Relaxed structures from a DFT study of these cases:
- tetrakis(dimethylamido)hafnium adsorbed on a full inhibitor layer of hexamethyldisilazane (bound by SiMe3(NHSiMe3) + H* → SiC3H9* + SiC3H11N; 2.5 per nm²) on amorphous HfO2 with 6.7 OH per nm²
- the reaction Hf(NMe2)4 → HfC8H24N4(H)* (in which the surface's O-H bond parts, with what it took from the surface in brackets; Hf(NMe2)4 = tetrakis(dimethylamido)hafnium) at a full inhibitor layer of hexamethyldisilazane (bound by SiMe3(NHSiMe3) + H* → SiC3H9* + SiC3H11N; 2.5 per nm²) on amorphous HfO2 with 6.7 OH per nm²
- the reaction O-H* + Hf(NMe2)4 → O-Hf(NMe2)3* + HNMe2 (Hf(NMe2)4 = tetrakis(dimethylamido)hafnium) at a full inhibitor layer of hexamethyldisilazane (bound by SiMe3(NHSiMe3) + H* → SiC3H9* + SiC3H11N; 2.5 per nm²) on amorphous HfO2 with 6.7 OH per nm²
- the reaction O-[C3H9Si]* + Hf(NMe2)4 → O-Hf(NMe2)3* + [C3H9Si]NMe2 (Hf(NMe2)4 = tetrakis(dimethylamido)hafnium) at a full inhibitor layer of hexamethyldisilazane (bound by SiMe3(NHSiMe3) + H* → SiC3H9* + SiC3H11N; 2.5 per nm²) on amorphous HfO2 with 6.7 OH per nm²
- tetrakis(dimethylamido)hafnium adsorbed on a full inhibitor layer of hexamethyldisilazane (bound by SiMe3(NHSiMe3) + H* → SiC3H9* + SiC3H11N; 2.5 per nm²), less one molecule per cell, on amorphous HfO2 with 6.7 OH per nm²
- the reaction O-H* + Hf(NMe2)4 → O-Hf(NMe2)3* + HNMe2 (Hf(NMe2)4 = tetrakis(dimethylamido)hafnium) at a full inhibitor layer of hexamethyldisilazane (bound by SiMe3(NHSiMe3) + H* → SiC3H9* + SiC3H11N; 2.5 per nm²), less one molecule per cell, on amorphous HfO2 with 6.7 OH per nm²
- the reaction Hf(NMe2)4 → HfC8H24N4(H)* (in which the surface's O-H bond parts, with what it took from the surface in brackets; Hf(NMe2)4 = tetrakis(dimethylamido)hafnium) at a full inhibitor layer of hexamethyldisilazane (bound by SiMe3(NHSiMe3) + H* → SiC3H9* + SiC3H11N; 2.5 per nm²), less one molecule per cell, on amorphous HfO2 with 6.7 OH per nm²
- the reaction O-[C3H9Si]* + Hf(NMe2)4 → O-Hf(NMe2)3* + [C3H9Si]NMe2 (Hf(NMe2)4 = tetrakis(dimethylamido)hafnium) at a full inhibitor layer of hexamethyldisilazane (bound by SiMe3(NHSiMe3) + H* → SiC3H9* + SiC3H11N; 2.5 per nm²), less one molecule per cell, on amorphous HfO2 with 6.7 OH per nm²

They can include metastable forms and reference structures, such as a clean host or a free molecule. Learned potentials proposed many of the starting structures, and made any amorphous part.

A slab (C14H54Hf29N4O63Si2), relaxed in r2SCAN+rVV10 with the first 49 atoms held:
166
Lattice="11.0452 0 0 -0.3012 10.8186 0 0 0 32.5" pbc="T T F"
H 3.936 6.808 6
O 4.147 7.473 6.655
H 0.503 1.544 7.021
H 2.618 3.776 7.005
O 1.034 0.885 7.479
O 1.971 3.436 7.627
H 6.892 8.544 7.691
O 1.544 9.102 7.869
O 9.528 8.735 8.066
Hf 3.057 7.979 8.209
H 4.377 10.627 8.22
O 2.018 6.307 8.3
O 4.565 9.685 8.312
O 6.901 8.257 8.61
Hf -0.088 9.996 8.559
O 10.165 4.413 8.75
Hf 2.333 1.742 8.914
O 4.261 1.958 8.916
Hf 1.026 4.792 8.981
H 6.879 6.044 8.958
O 9.872 0.572 9.287
O 6.962 5.309 9.578
O 7.571 2.533 9.751
Hf 8.725 8.243 9.782
O 1.72 0.124 9.932
Hf 5.617 9.168 10.042
O 1.548 3.061 10.13
Hf 8.717 4.309 10.109
O 3.958 7.954 10.117
Hf 5.618 2.347 10.356
O 9.403 6.454 10.389
O 10.53 9.066 10.431
O 5.564 0.263 10.567
Hf 8.797 1.012 10.78
O 7.66 9.826 10.836
O 0.983 5.385 10.872
O 5.046 4.194 10.951
O 6.887 7.56 10.973
O 9.74 2.813 11.216
Hf 6.206 5.764 11.69
O 1.466 8.172 11.661
Hf 0.733 10.249 11.7
Hf -0.152 6.857 11.828
Hf 0.517 3.438 11.92
O 7.726 4.499 11.956
O 4.279 2.079 12.061
O 6.846 1.814 12.203
Hf 3.387 7.977 12.179
O 5.192 9.052 12.168
O 9.986 0.173 12.249
O 1.011 1.499 12.356
O 4.184 6.127 12.357
Hf 5.146 0.297 12.648
O 10.281 5.042 12.595
O 2.79 10.192 12.565
Hf 7.388 8.699 12.737
Hf 4.039 3.943 12.836
O 9.412 8.107 12.798
O 2.062 4.04 13.149
O 6.763 6.895 13.475
O 6.717 10.469 13.454
Hf 7.473 3.159 13.576
O 5.803 4.323 13.64
O 0.46 9.914 13.736
O 0.38 6.881 13.921
Hf 10.795 1.071 13.985
O 8.865 1.751 14.248
O -0.058 3.162 14.217
O 3.009 8.094 14.244
O 4.513 0.006 14.556
Hf 10.231 5.169 14.577
Hf 10.17 8.615 14.749
O 3.831 2.723 14.754
O 7.938 8.783 14.848
Hf 2.281 10.084 14.765
O 8.285 4.712 14.852
O 6.552 1.886 15.013
H 5.756 4.966 15.031
Hf 7.888 0.169 15.113
O 1.538 1.222 15.103
Hf 1.876 3.338 15.108
O 3.229 5.15 15.199
Hf 7.443 6.74 15.38
Hf 1.931 6.787 15.372
O 9.614 10.547 15.39
O 9.473 6.859 15.634
O 0.747 5.041 15.811
O 5.849 5.442 15.932
O 0.995 8.62 15.867
Hf 4.851 1.51 15.972
H 8.582 2.999 16.425
O 3.412 0.003 16.711
O 6.636 0.074 16.813
Hf 4.213 4.765 16.991
O 6.767 7.696 17.042
H 6.186 9.967 17.077
O 2.47 3.412 17.181
O 2.887 6.591 17.205
H 8.945 1.494 17.314
O 5.113 2.981 17.314
H 2.732 0.197 17.362
H 0.444 1.181 17.355
C 8.783 2.576 17.409
H 6.113 7.217 17.56
H 9.297 10.228 17.666
H 9.702 3.009 17.806
H 7.654 4.904 17.82
H 6.743 2.739 17.859
H 2.835 7.148 17.982
N 7.671 2.857 18.342
H 0.166 4.812 18.34
C 0.777 1.371 18.378
H 8.678 8.742 18.402
Si 1.768 2.949 18.601
C 9.256 9.656 18.592
H 1.369 0.501 18.687
C 7.689 4.285 18.72
O 4.696 5.492 18.813
H 10.29 9.37 18.831
H 10.947 1.361 19.033
C 0.69 4.362 19.188
H 6.799 4.505 19.304
H 8.597 4.516 19.278
H 3.592 8.475 19.309
H 3.674 1.691 19.477
H 5.664 10.242 19.478
H 1.308 5.149 19.631
H 6.667 7.741 19.701
N 8.677 10.438 19.669
C 3.1 2.548 19.837
Hf 7.992 1.346 19.945
H -0.042 4.045 19.935
H 3.809 3.363 19.975
H 2.366 7.367 19.967
C 3.382 7.75 20.103
Si 4.646 6.359 20.184
H 4.194 10.785 20.287
C 5.264 10.592 20.436
C 6.33 7.102 20.521
H 7.089 6.329 20.667
H 2.663 2.29 20.807
N 6.258 0.965 20.898
H 8.355 8.747 20.91
C 8.797 9.748 20.948
H 3.379 8.305 21.045
H 9.851 9.644 21.244
H 5.355 9.768 21.157
N 9.114 2.363 21.271
H 10.796 1.111 21.391
H 6.303 7.705 21.433
H 7.599 3.825 21.454
H 3.169 4.933 21.619
H 9.237 4.43 21.727
C 4.191 5.316 21.674
H 0.061 2.8 21.814
H 4.856 4.457 21.795
H 8.288 10.301 21.751
C 10.373 1.985 21.885
C 8.573 3.567 21.88
H 4.665 1.706 22.06
C 5.721 1.423 22.16
H 6.267 2.293 22.528
H 4.269 5.925 22.58
H 5.782 0.638 22.929
H 10.244 1.754 22.952
H 8.436 3.44 22.963

A slab (C14H54Hf29N4O63Si2), relaxed in r2SCAN+rVV10 with the first 49 atoms held:
166
Lattice="11.0452 0 0 -0.3012 10.8186 0 0 0 32.5" pbc="T T F"
H 3.936 6.808 6
O 4.147 7.473 6.655
H 0.503 1.544 7.021
H 2.618 3.776 7.005
O 1.034 0.885 7.479
O 1.971 3.436 7.627
H 6.892 8.544 7.691
O 1.544 9.102 7.869
O 9.528 8.735 8.066
Hf 3.057 7.979 8.209
H 4.377 10.627 8.22
O 2.018 6.307 8.3
O 4.565 9.685 8.312
O 6.901 8.257 8.61
Hf -0.088 9.996 8.559
O 10.165 4.413 8.75
Hf 2.333 1.742 8.914
O 4.261 1.958 8.916
Hf 1.026 4.792 8.981
H 6.879 6.044 8.958
O 9.872 0.572 9.287
O 6.962 5.309 9.578
O 7.571 2.533 9.751
Hf 8.725 8.243 9.782
O 1.72 0.124 9.932
Hf 5.617 9.168 10.042
O 1.548 3.061 10.13
Hf 8.717 4.309 10.109
O 3.958 7.954 10.117
Hf 5.618 2.347 10.356
O 9.403 6.454 10.389
O 10.53 9.066 10.431
O 5.564 0.263 10.567
Hf 8.797 1.012 10.78
O 7.66 9.826 10.836
O 0.983 5.385 10.872
O 5.046 4.194 10.951
O 6.887 7.56 10.973
O 9.74 2.813 11.216
Hf 6.206 5.764 11.69
O 1.466 8.172 11.661
Hf 0.733 10.249 11.7
Hf -0.152 6.857 11.828
Hf 0.517 3.438 11.92
O 7.726 4.499 11.956
O 4.279 2.079 12.061
O 6.846 1.814 12.203
Hf 3.387 7.977 12.179
O 5.192 9.052 12.168
O 9.986 0.173 12.25
O 1.012 1.499 12.357
O 4.185 6.128 12.361
Hf 5.146 0.297 12.647
O 10.28 5.042 12.594
O 2.79 10.192 12.565
Hf 7.389 8.699 12.736
Hf 4.04 3.943 12.836
O 9.412 8.107 12.799
O 2.063 4.04 13.149
O 6.763 6.895 13.474
O 6.717 10.469 13.454
Hf 7.474 3.16 13.575
O 5.804 4.324 13.639
O 0.461 9.914 13.737
O 0.38 6.881 13.92
Hf 10.795 1.071 13.986
O -0.057 3.162 14.216
O 3.01 8.096 14.245
O 8.865 1.753 14.251
O 4.513 0.01 14.556
Hf 10.232 5.168 14.576
O 3.833 2.726 14.756
Hf 10.171 8.615 14.751
O 7.937 8.782 14.849
Hf 2.282 10.085 14.764
O 8.286 4.712 14.853
O 6.553 1.889 15.013
H 5.756 4.968 15.024
Hf 7.887 0.169 15.113
O 1.537 1.223 15.106
Hf 1.878 3.338 15.108
O 3.23 5.151 15.198
Hf 7.446 6.739 15.378
Hf 1.931 6.788 15.371
O 9.614 10.547 15.391
O 9.476 6.859 15.634
O 0.747 5.04 15.811
O 5.849 5.443 15.926
O 0.996 8.618 15.871
Hf 4.855 1.511 15.974
H 8.565 2.988 16.429
O 3.413 0.006 16.711
O 6.622 0.074 16.802
Hf 4.216 4.769 16.987
O 6.777 7.684 17.048
H 6.168 9.972 17.076
O 2.474 3.415 17.181
O 2.885 6.588 17.204
H 8.922 1.496 17.34
O 5.118 2.985 17.316
H 2.731 0.202 17.36
H 0.441 1.193 17.358
C 8.77 2.581 17.419
H 6.12 7.202 17.561
H 9.256 10.257 17.666
H 9.697 3.014 17.799
H 7.658 4.922 17.789
H 6.734 2.765 17.882
H 2.845 7.156 17.973
H 0.175 4.827 18.32
C 0.777 1.382 18.381
N 7.668 2.889 18.356
H 8.622 8.787 18.421
Si 1.768 2.96 18.601
C 9.22 9.691 18.597
H 1.37 0.512 18.686
C 7.7 4.325 18.703
O 4.71 5.509 18.804
H 10.252 9.388 18.819
H 10.948 1.371 19.038
C 0.688 4.378 19.176
H 8.616 4.563 19.244
H 3.645 8.521 19.25
H 6.819 4.564 19.292
H 3.677 1.714 19.49
H 1.303 5.165 19.623
H 5.708 10.225 19.61
H 6.702 7.739 19.683
N 8.675 10.492 19.677
C 3.096 2.568 19.844
H -0.054 4.064 19.915
H 2.389 7.446 19.905
Hf 8.02 1.41 19.975
H 3.799 3.388 19.984
C 3.413 7.808 20.048
Si 4.653 6.397 20.162
H 4.528 0.011 20.358
C 6.341 7.126 20.514
C 5.292 10.637 20.535
H 7.089 6.349 20.696
H 2.655 2.31 20.813
N 6.289 1.03 20.937
H 8.327 8.828 20.946
H 3.412 8.372 20.985
C 8.805 9.813 20.961
H 9.862 9.677 21.231
N 9.166 2.428 21.281
H 5.363 9.859 21.309
H 10.822 1.145 21.419
H 7.675 3.917 21.439
H 6.303 7.754 21.408
H 3.145 5.002 21.595
H 9.321 4.497 21.709
C 4.167 5.38 21.66
H 0.124 2.836 21.807
H 4.826 4.52 21.804
H 8.335 10.392 21.769
C 10.419 2.038 21.898
C 8.643 3.647 21.873
H 4.687 1.836 22.043
C 5.742 1.561 22.167
H 6.284 2.45 22.489
H 4.235 6.003 22.557
H 5.798 0.82 22.98
H 10.291 1.83 22.969
H 8.499 3.538 22.956

A slab (C6H30Hf28O63Si2), relaxed in r2SCAN+rVV10 with the first 49 atoms held:
129
Lattice="11.0452 0 0 -0.3012 10.8186 0 0 0 30" pbc="T T F"
H 3.936 6.808 6
O 4.147 7.473 6.655
H 0.503 1.544 7.021
H 2.618 3.776 7.005
O 1.034 0.885 7.479
O 1.971 3.436 7.627
H 6.892 8.544 7.691
O 1.544 9.102 7.87
O 9.528 8.735 8.066
Hf 3.057 7.979 8.209
H 4.377 10.627 8.22
O 2.018 6.307 8.3
O 4.565 9.685 8.312
O 6.901 8.257 8.61
Hf -0.088 9.996 8.559
O 10.165 4.413 8.75
Hf 2.333 1.742 8.914
O 4.261 1.958 8.916
Hf 1.026 4.792 8.981
H 6.879 6.044 8.958
O 9.872 0.572 9.287
O 6.962 5.309 9.578
O 7.571 2.533 9.751
Hf 8.725 8.243 9.782
O 1.72 0.124 9.932
Hf 5.617 9.168 10.042
O 1.548 3.061 10.13
Hf 8.717 4.309 10.109
O 3.958 7.954 10.117
Hf 5.618 2.347 10.356
O 9.403 6.454 10.389
O 10.53 9.066 10.431
O 5.564 0.263 10.567
Hf 8.797 1.012 10.78
O 7.66 9.826 10.836
O 0.983 5.385 10.872
O 5.046 4.194 10.951
O 6.887 7.56 10.973
O 9.74 2.813 11.216
Hf 6.206 5.764 11.69
O 1.466 8.172 11.661
Hf 0.733 10.249 11.7
Hf -0.152 6.857 11.828
Hf 0.517 3.438 11.92
O 7.726 4.499 11.956
O 4.279 2.079 12.061
O 6.846 1.814 12.203
Hf 3.387 7.977 12.179
O 5.192 9.052 12.168
O 9.967 0.175 12.261
O 0.995 1.492 12.349
O 4.182 6.122 12.35
Hf 5.164 0.299 12.629
O 10.291 5.045 12.601
O 2.787 10.185 12.55
Hf 7.388 8.703 12.741
Hf 4.043 3.957 12.819
O 9.409 8.104 12.789
O 2.077 3.983 13.153
O 6.755 6.896 13.472
O 6.704 10.47 13.479
Hf 7.493 3.149 13.592
O 5.811 4.308 13.607
O 0.447 9.914 13.732
O 0.379 6.887 13.926
Hf 10.789 1.072 13.994
O -0.058 3.165 14.215
O 3 8.111 14.242
O 8.863 1.744 14.271
O 4.468 0.067 14.526
Hf 10.23 5.163 14.587
Hf 10.147 8.612 14.75
O 8.29 4.706 14.823
O 7.95 8.78 14.832
Hf 2.251 10.082 14.753
O 3.885 2.811 14.907
H 5.797 4.889 14.939
O 6.548 1.9 15.045
Hf 7.902 0.152 15.14
O 1.561 1.238 15.08
Hf 1.873 3.342 15.118
O 3.218 5.232 15.11
Hf 7.425 6.715 15.374
Hf 1.906 6.822 15.38
O 9.623 10.536 15.4
O 9.462 6.854 15.631
O 0.762 5.05 15.817
O 5.881 5.335 15.865
O 0.99 8.639 15.87
Hf 4.865 1.416 15.964
O 3.097 10.764 16.688
O 6.209 10.806 16.691
Hf 4.193 4.825 16.872
O 6.608 7.728 16.908
H 6.077 9.89 16.996
O 2.527 3.47 17.181
O 2.949 6.575 17.197
H 0.097 1.512 17.346
H 10.402 3.127 17.293
H 2.774 0.053 17.411
O 5.115 2.924 17.468
H 5.991 7.254 17.481
H 6 3.026 17.834
C -0.062 2.436 17.911
H 7.737 4.221 18.015
H 3.034 7.078 18.009
H 8.223 5.895 18.265
Si 1.543 3.195 18.497
O 4.997 5.601 18.535
H 0.723 5.513 18.729
H 10.364 2.186 18.778
C 7.821 5.01 18.77
H 2.439 0.988 19.275
C 1.226 4.8 19.385
H 8.574 4.688 19.495
Si 6.201 5.431 19.631
C 2.415 2.014 19.651
H 2.16 5.252 19.732
H 3.447 2.328 19.818
H 6.689 7.841 19.855
H 5.721 3.087 20.339
H 0.596 4.632 20.262
C 6.415 7.041 20.547
H 1.912 1.985 20.621
C 5.765 4.062 20.83
H 5.489 7.332 21.05
H 4.788 4.244 21.287
H 7.198 6.975 21.306
H 6.5 3.993 21.635

A slab (C14H54Hf29N4O63Si2), relaxed in r2SCAN+rVV10 with the first 49 atoms held:
166
Lattice="11.0452 0 0 -0.3012 10.8186 0 0 0 32.5" pbc="T T F"
H 3.936 6.808 6
O 4.147 7.473 6.655
H 0.503 1.544 7.021
H 2.618 3.776 7.005
O 1.034 0.885 7.479
O 1.971 3.436 7.627
H 6.892 8.544 7.691
O 1.544 9.102 7.869
O 9.528 8.735 8.066
Hf 3.057 7.979 8.209
H 4.377 10.627 8.22
O 2.018 6.307 8.3
O 4.565 9.685 8.312
O 6.901 8.257 8.61
Hf -0.088 9.996 8.559
O 10.165 4.413 8.75
Hf 2.333 1.742 8.914
O 4.261 1.958 8.916
Hf 1.026 4.792 8.981
H 6.879 6.044 8.958
O 9.872 0.572 9.287
O 6.962 5.309 9.578
O 7.571 2.533 9.751
Hf 8.725 8.243 9.782
O 1.72 0.124 9.932
Hf 5.617 9.168 10.042
O 1.548 3.061 10.13
Hf 8.717 4.309 10.109
O 3.958 7.954 10.117
Hf 5.618 2.347 10.356
O 9.403 6.454 10.389
O 10.53 9.066 10.431
O 5.564 0.263 10.567
Hf 8.797 1.012 10.78
O 7.66 9.826 10.836
O 0.983 5.385 10.872
O 5.046 4.194 10.951
O 6.887 7.56 10.973
O 9.74 2.813 11.216
Hf 6.206 5.764 11.69
O 1.466 8.172 11.661
Hf 0.733 10.249 11.7
Hf -0.152 6.857 11.828
Hf 0.517 3.438 11.92
O 7.726 4.499 11.956
O 4.279 2.079 12.061
O 6.846 1.814 12.203
Hf 3.387 7.977 12.179
O 5.192 9.052 12.168
O 9.974 0.174 12.259
O 1.005 1.492 12.354
O 4.184 6.127 12.356
Hf 5.149 0.299 12.645
O 10.285 5.045 12.593
O 2.789 10.187 12.559
Hf 7.388 8.709 12.737
Hf 4.042 3.944 12.829
O 9.408 8.104 12.798
O 2.069 4.029 13.138
O 6.752 6.9 13.463
O 6.711 10.475 13.472
Hf 7.488 3.153 13.587
O 5.811 4.323 13.617
O 0.456 9.909 13.737
O 0.379 6.884 13.925
Hf 10.795 1.066 13.993
O -0.053 3.163 14.2
O 3.007 8.099 14.249
O 8.873 1.753 14.272
O 4.483 0.063 14.544
Hf 10.231 5.169 14.575
O 3.856 2.767 14.803
O 8.285 4.724 14.819
Hf 10.16 8.613 14.756
O 7.935 8.775 14.844
Hf 2.278 10.095 14.758
O 6.567 1.919 15.047
H 5.759 4.924 14.956
Hf 7.895 0.168 15.131
O 1.556 1.222 15.091
Hf 1.877 3.339 15.096
O 3.218 5.174 15.168
Hf 7.43 6.718 15.349
Hf 1.918 6.799 15.38
O 9.616 10.533 15.399
O 9.46 6.855 15.637
O 0.746 5.048 15.809
O 5.845 5.386 15.876
O 0.994 8.619 15.881
Hf 4.878 1.504 16.001
O 6.53 0.016 16.713
O 3.119 10.79 16.713
Hf 4.209 4.765 16.933
O 6.651 7.661 16.976
H 6.054 9.914 16.968
H 10.426 2.842 17.086
H 8.146 3.296 17.221
O 2.428 3.435 17.169
O 2.893 6.53 17.228
H 0.105 1.241 17.269
H 2.765 0.146 17.394
O 5.007 2.956 17.404
H 5.967 7.158 17.437
H 7.655 4.954 17.543
C 10.954 2.187 17.782
C 8.03 4.045 18.01
H 2.967 7.15 17.954
Si 1.494 2.935 18.421
H 6.232 3.269 18.47
H 8.995 4.257 18.473
H 8.272 7.585 18.544
H 10.274 1.979 18.614
O 5.006 5.621 18.652
H 3.383 9.031 18.737
H 0.592 5.168 18.948
H 6.492 8.762 18.925
N 7.064 3.597 19.029
H 9.711 6.653 18.979
H 7.854 1.632 19.065
H 1.917 0.605 19.205
H 3.422 1.548 19.205
C 2.352 1.586 19.424
C 8.84 7.188 19.384
H 6.008 10.385 19.385
C 1.166 4.423 19.505
H 3.016 7.529 19.629
C 3.255 8.588 19.731
C 7.58 2.434 19.76
H 2.108 4.896 19.801
C 6.252 9.394 19.784
H 9.228 8.03 19.979
Hf 6.201 5.41 20.132
H 4.113 3.629 20.239
N 8.018 6.311 20.193
H 2.393 9.069 20.197
H 8.464 2.713 20.339
H 6.817 2.063 20.443
H 0.623 4.158 20.417
H 7.153 9.498 20.393
H 2.23 1.749 20.498
Si 4.797 8.804 20.756
H 9.684 5.208 20.891
H 4.653 2.283 21.239
C 4.446 3.364 21.247
C 8.791 5.724 21.27
H 3.241 6.301 21.363
N 5.162 7.197 21.526
H 4.357 0.13 21.63
N 5.616 4.126 21.635
H 8.207 4.976 21.825
H 3.594 3.522 21.931
H 9.131 6.473 22.005
C 3.931 6.639 22.135
C 4.455 10.051 22.113
H 7.045 7.878 22.214
C 6.156 7.387 22.607
H 5.357 10.346 22.654
H 4.194 5.781 22.752
H 3.42 7.381 22.763
H 3.709 9.724 22.84
H 6.331 2.603 22.911
C 6.087 3.679 22.921
H 6.448 6.417 23.017
H 6.982 4.217 23.24
H 5.741 7.984 23.428
H 5.325 3.815 23.707

A slab (C9H39Hf29N3O63Si), relaxed in r2SCAN+rVV10 with the first 49 atoms held:
144
Lattice="11.0452 0 0 -0.3012 10.8186 0 0 0 32.5" pbc="T T F"
H 3.936 6.808 6
O 4.147 7.473 6.655
H 0.503 1.544 7.021
H 2.618 3.776 7.005
O 1.034 0.885 7.479
O 1.971 3.436 7.627
H 6.892 8.544 7.691
O 1.544 9.102 7.869
O 9.528 8.735 8.066
Hf 3.057 7.979 8.209
H 4.377 10.627 8.22
O 2.018 6.307 8.3
O 4.565 9.685 8.312
O 6.901 8.257 8.61
Hf -0.088 9.996 8.559
O 10.165 4.413 8.75
Hf 2.333 1.742 8.914
O 4.261 1.958 8.916
Hf 1.026 4.792 8.981
H 6.879 6.044 8.958
O 9.872 0.572 9.287
O 6.962 5.309 9.578
O 7.571 2.533 9.751
Hf 8.725 8.243 9.782
O 1.72 0.124 9.932
Hf 5.617 9.168 10.042
O 1.548 3.061 10.13
Hf 8.717 4.309 10.109
O 3.958 7.954 10.117
Hf 5.618 2.347 10.356
O 9.403 6.454 10.389
O 10.53 9.066 10.431
O 5.564 0.263 10.567
Hf 8.797 1.012 10.78
O 7.66 9.826 10.836
O 0.983 5.385 10.872
O 5.046 4.194 10.951
O 6.887 7.56 10.973
O 9.74 2.813 11.216
Hf 6.206 5.764 11.69
O 1.466 8.172 11.661
Hf 0.733 10.249 11.7
Hf -0.152 6.857 11.828
Hf 0.517 3.438 11.92
O 7.726 4.499 11.956
O 4.279 2.079 12.061
O 6.846 1.814 12.203
Hf 3.387 7.977 12.179
O 5.192 9.052 12.168
O 9.963 0.173 12.263
O 0.993 1.488 12.341
O 4.181 6.121 12.349
Hf 5.158 0.298 12.634
O 10.29 5.044 12.597
O 2.79 10.186 12.554
Hf 7.387 8.705 12.74
Hf 4.048 3.959 12.82
O 9.407 8.101 12.791
O 2.081 3.98 13.145
O 6.747 6.899 13.469
O 6.704 10.471 13.48
Hf 7.491 3.15 13.591
O 5.813 4.312 13.612
O 0.449 9.91 13.73
O 0.376 6.884 13.927
Hf 10.79 1.068 13.988
O -0.056 3.161 14.202
O 2.997 8.108 14.246
O 8.867 1.748 14.275
O 4.47 0.082 14.535
Hf 10.228 5.163 14.582
O 8.285 4.712 14.821
Hf 10.148 8.611 14.751
O 7.943 8.777 14.837
Hf 2.257 10.091 14.756
O 3.896 2.82 14.919
O 6.558 1.901 15.05
H 5.78 4.898 14.962
Hf 7.903 0.154 15.139
O 1.575 1.233 15.055
Hf 1.873 3.342 15.108
O 3.2 5.224 15.116
Hf 7.425 6.713 15.368
Hf 1.899 6.82 15.383
O 9.622 10.534 15.395
O 9.461 6.851 15.632
O 0.748 5.037 15.817
O 5.861 5.352 15.881
O 0.984 8.641 15.873
Hf 4.88 1.435 15.985
O 3.111 10.77 16.697
O 6.223 10.804 16.702
Hf 4.17 4.799 16.888
O 6.662 7.691 16.95
H 10.515 2.659 17.019
H 6.08 9.887 16.994
O 2.499 3.43 17.172
O 2.893 6.545 17.212
H 0.32 1.134 17.283
H 8.014 3.302 17.251
H 2.825 0.026 17.453
O 5.099 2.915 17.489
H 6.052 7.22 17.533
C 0.034 2.077 17.755
H 7.881 4.981 17.753
H 2.992 7.035 18.03
H 5.853 3.071 18.108
C 8.137 3.973 18.113
Si 1.529 2.968 18.436
H 9.198 3.994 18.393
H 10.387 1.842 18.569
O 4.888 5.566 18.582
H 0.558 5.208 18.717
H 8.982 7.628 18.789
H 7.534 1.514 19.043
N 7.278 3.609 19.233
H 3.518 1.754 19.33
H 2.078 0.726 19.378
C 1.056 4.5 19.385
H 6.855 8.794 19.357
C 2.444 1.745 19.532
H 9.364 6.115 19.629
C 8.861 7.078 19.734
C 7.604 2.314 19.796
H 1.943 4.994 19.792
Hf 6.274 5.266 19.92
N 7.465 6.892 20.064
H 8.626 2.292 20.204
H 0.387 4.273 20.22
C 6.771 8.154 20.247
H 5.702 7.986 20.435
H 9.385 7.64 20.521
H 2.301 1.971 20.591
H 6.916 2.074 20.609
H 4.33 3.438 20.669
H 7.166 8.709 21.11
C 4.418 3.853 21.681
N 5.439 4.88 21.722
H 3.425 4.239 21.958
H 4.649 3.012 22.352
C 5.569 5.486 23.026
H 6.331 6.267 23.006
H 4.622 5.939 23.36
H 5.86 4.748 23.787
